Relaxed structures: Fm-3m Ar(111) on R-3m GeSb2Te4(0001)

4 cells of Ar(111) on 3 of GeSb2Te4(0001), with [1-10] along [10-10]; the film is strained by +0.8% and +0.8% in the plane and −0.5% along its normal. The learned potential PET-MAD placed the film on the substrate, for up to three pairs of terminations. DFT then relaxed up to 6 Å on each side of the interface, with the rest of the substrate held and the rest of the film rigid, and the same atoms of each slab alone.

The interface (Ar28Ge6Sb12Te24), relaxed in r2SCAN+rVV10:
70
Lattice="0 7.3783 0 -6.3898 -3.6891 0 0 0 60.48" pbc="T T F"
Te -6.388 -1.229 7.05
Te -2.128 -1.229 7.05
Te -4.258 2.46 7.05
Sb -6.384 1.232 8.75
Sb -2.124 1.232 8.75
Sb -4.254 4.921 8.75
Te -6.388 -3.687 10.76
Te -4.258 0.002 10.76
Te -2.129 3.691 10.76
Ge -2.13 -1.23 12.416
Ge -4.26 2.459 12.416
Ge 0 2.459 12.416
Te -4.26 -2.459 14.105
Te -2.13 1.23 14.105
Te 0 4.919 14.105
Sb -4.26 0 16.114
Sb 0 0 16.114
Sb -2.13 3.689 16.114
Te -2.13 -1.23 17.814
Te -4.26 2.459 17.814
Te 0 2.459 17.814
Te -4.26 -2.459 20.769
Te -2.13 1.23 20.769
Te 0 4.919 20.769
Sb -4.26 0 22.469
Sb 0 0 22.469
Sb -2.13 3.689 22.469
Te -2.13 -1.23 24.477
Te -4.26 2.459 24.477
Te 0 2.459 24.477
Ge -4.26 -2.459 26.166
Ge -2.13 1.23 26.166
Ge 0 4.919 26.166
Te -4.261 -0.002 27.844
Te -0.004 0.003 27.844
Te -2.128 3.692 27.844
Sb -2.131 -1.228 29.857
Sb -4.261 2.461 29.855
Sb -0.002 2.461 29.857
Te -6.385 1.236 31.551
Te -2.139 1.236 31.551
Te -4.262 4.913 31.551
Ar -4.255 2.481 35.159
Ar -4.253 -1.098 35.257
Ar -0.963 0.585 35.259
Ar -1.158 4.273 35.257
Ar -6.35 -1.167 38.255
Ar -3.131 0.696 38.25
Ar -6.337 2.496 38.255
Ar -3.179 4.379 38.257
Ar -4.183 -1.164 41.255
Ar -0.988 0.681 41.255
Ar -4.183 2.525 41.255
Ar -0.988 4.37 41.255
Ar -6.313 -1.164 44.227
Ar -3.118 0.681 44.227
Ar -6.313 2.525 44.227
Ar -3.118 4.37 44.227
Ar -5.248 -3.009 47.199
Ar -2.053 -1.164 47.199
Ar -5.248 0.681 47.199
Ar -2.053 2.525 47.199
Ar -4.202 -1.165 50.315
Ar -1.007 0.68 50.315
Ar -4.202 2.524 50.315
Ar -1.007 4.369 50.315
Ar -6.329 -1.161 53.384
Ar -3.134 0.683 53.384
Ar -6.329 2.528 53.384
Ar -3.134 4.372 53.384

The strained slab of Fm-3m Ar(111) alone (Ar28), relaxed in r2SCAN+rVV10:
28
Lattice="0 7.3783 0 -6.3898 -3.6891 0 0 0 32" pbc="T T F"
Ar -4.22 -1.179 6.87
Ar -1.02 0.663 6.882
Ar -4.208 2.51 6.872
Ar -1.024 4.366 6.872
Ar -6.335 -1.158 9.93
Ar -3.144 0.669 9.946
Ar -6.323 2.541 9.932
Ar -3.124 4.367 9.932
Ar -4.151 -1.157 13.001
Ar -0.956 0.688 13.001
Ar -4.151 2.532 13.001
Ar -0.956 4.377 13.001
Ar -6.281 -1.157 15.973
Ar -3.086 0.687 15.973
Ar -6.281 2.532 15.973
Ar -3.086 4.377 15.973
Ar -5.216 -3.002 18.945
Ar -2.021 -1.157 18.945
Ar -5.216 0.687 18.945
Ar -2.021 2.532 18.945
Ar -4.17 -1.158 22.061
Ar -0.976 0.687 22.061
Ar -4.17 2.531 22.061
Ar -0.976 4.376 22.061
Ar -6.297 -1.155 25.13
Ar -3.103 0.69 25.13
Ar -6.297 2.535 25.13
Ar -3.103 4.379 25.13
